Relaxed surfaces of HgNi3O4 (P63/mmc)

Miller indices refer to the conventional cell with roughly a = 3.0 Å, c = 21.6 Å. A slab's termination, or an adsorbate's site, needn't be the most stable one. Unless it was free, the lattice is the bulk crystal's, which may come from another functional.

A (10-10) slab (8 Hg, 24 Ni and 32 O atoms), relaxed in r2SCAN+U with the first 32 atoms held:
64
Lattice="3.0482 0 0 0 21.5689 0 0 0 27.3391" pbc="T T F"
Ni 1.524 2.365 11.47
Ni 1.524 8.419 11.47
O 1.524 11.956 11.47
O 1.524 20.398 11.47
Ni 0 0 12.35
O 0 3.394 12.35
Hg 0 5.392 12.35
O 0 7.391 12.35
Ni 0 10.784 12.35
O 0 14.178 12.35
Hg 0 16.177 12.35
O 0 18.175 12.35
O 1.524 1.171 13.23
O 1.524 9.613 13.23
Ni 1.524 13.149 13.23
Ni 1.524 19.204 13.23
Ni 0 2.365 14.109
Ni 0 8.419 14.109
O 0 11.956 14.109
O 0 20.398 14.109
Ni 1.524 0 14.989
O 1.524 3.394 14.989
Hg 1.524 5.392 14.989
O 1.524 7.391 14.989
Ni 1.524 10.784 14.989
O 1.524 14.178 14.989
Hg 1.524 16.177 14.989
O 1.524 18.175 14.989
O 0 1.171 15.869
O 0 9.613 15.869
Ni 0 13.149 15.869
Ni 0 19.204 15.869
Hg 0 16.176 6.964
O 0 14.163 7.109
O 0 18.189 7.111
Ni 1.524 13.229 8.008
Ni 1.524 19.123 8.009
O 0 11.944 8.924
O 0 20.409 8.924
Hg 1.524 16.176 9.67
Ni 1.524 10.824 9.772
O 1.524 14.186 9.751
O 1.524 18.166 9.752
Ni 1.524 21.529 9.772
O 0 1.216 10.65
O 0 9.568 10.65
Ni 0 13.156 10.59
Ni 0 19.197 10.591
Ni 1.524 2.372 16.748
Ni 1.524 8.413 16.749
O 1.524 12 16.689
O 1.524 20.353 16.689
Ni 0 0.04 17.567
O 0 3.403 17.587
O 0 7.383 17.588
Ni 0 10.745 17.567
Hg 0 5.393 17.669
O 1.524 1.16 18.415
O 1.524 9.625 18.415
Ni 0 2.446 19.33
Ni 0 8.339 19.331
O 1.524 3.38 20.228
O 1.524 7.406 20.23
Hg 1.524 5.392 20.375

A (10-11) slab (8 Hg, 24 Ni and 32 O atoms, net moment 0.7 μB), relaxed in r2SCAN+U with the first 29 atoms held:
64
Lattice="3.0482 0 0 1.5241 21.7298 0 0 0 26.5346" pbc="T T F"
O 3.048 2.727 11
Hg 3.048 4.711 11.243
O 1.524 11.333 11.167
Ni 3.048 18.634 11.174
O 3.048 6.694 11.486
O 1.524 0.414 11.604
Ni 3.048 10.063 11.898
O 1.524 19.712 12.193
O 3.048 13.432 12.311
Ni 3.048 1.492 12.622
O 1.524 8.794 12.629
Hg 3.048 15.415 12.553
O 3.048 17.399 12.796
Ni 1.524 12.304 13.059
Ni 3.048 20.768 13.208
Ni 3.048 7.502 13.358
O 1.524 2.407 13.621
O 3.048 11.012 13.787
Ni 1.524 18.313 13.794
Hg 1.524 4.39 13.863
O 1.524 6.374 14.106
O 3.048 0.094 14.224
Ni 1.524 9.742 14.518
O 3.048 19.391 14.813
O 1.524 13.111 14.931
Ni 1.524 1.172 15.242
O 3.048 8.473 15.25
Hg 1.524 15.095 15.174
O 1.524 17.078 15.416
O 3.048 14.021 7.081
Hg 3.048 16.028 7.181
O 3.048 18.011 7.569
Ni 1.524 13.001 7.88
O 3.048 11.639 8.633
Ni 1.524 18.818 8.562
Ni 1.524 10.431 9.343
O 3.048 20.005 9.626
O 1.524 13.759 9.723
Hg 1.524 15.742 9.894
O 3.048 9.105 10.07
Ni 1.524 1.786 10.217
O 1.524 17.712 10.209
Ni 3.048 12.636 10.443
Ni 1.524 20.973 10.58
Ni 1.524 7.916 10.798
Ni 3.048 11.896 15.622
Ni 1.524 20.507 15.817
Ni 1.524 7.158 15.993
O 3.048 2.071 16.233
O 1.524 10.717 16.331
Ni 3.048 18.097 16.359
Hg 3.048 4.039 16.55
O 3.048 6.039 16.725
O 3.048 21.53 16.748
Ni 3.048 9.39 17.067
O 1.524 19.081 17.322
O 1.524 8.208 17.762
Ni 3.048 0.986 18.006
Ni 3.048 20.205 18.275
Ni 3.048 6.874 18.563
O 1.524 1.988 18.826
O 1.524 21.08 19.065
Hg 1.524 3.932 19.267
O 1.524 5.932 19.412
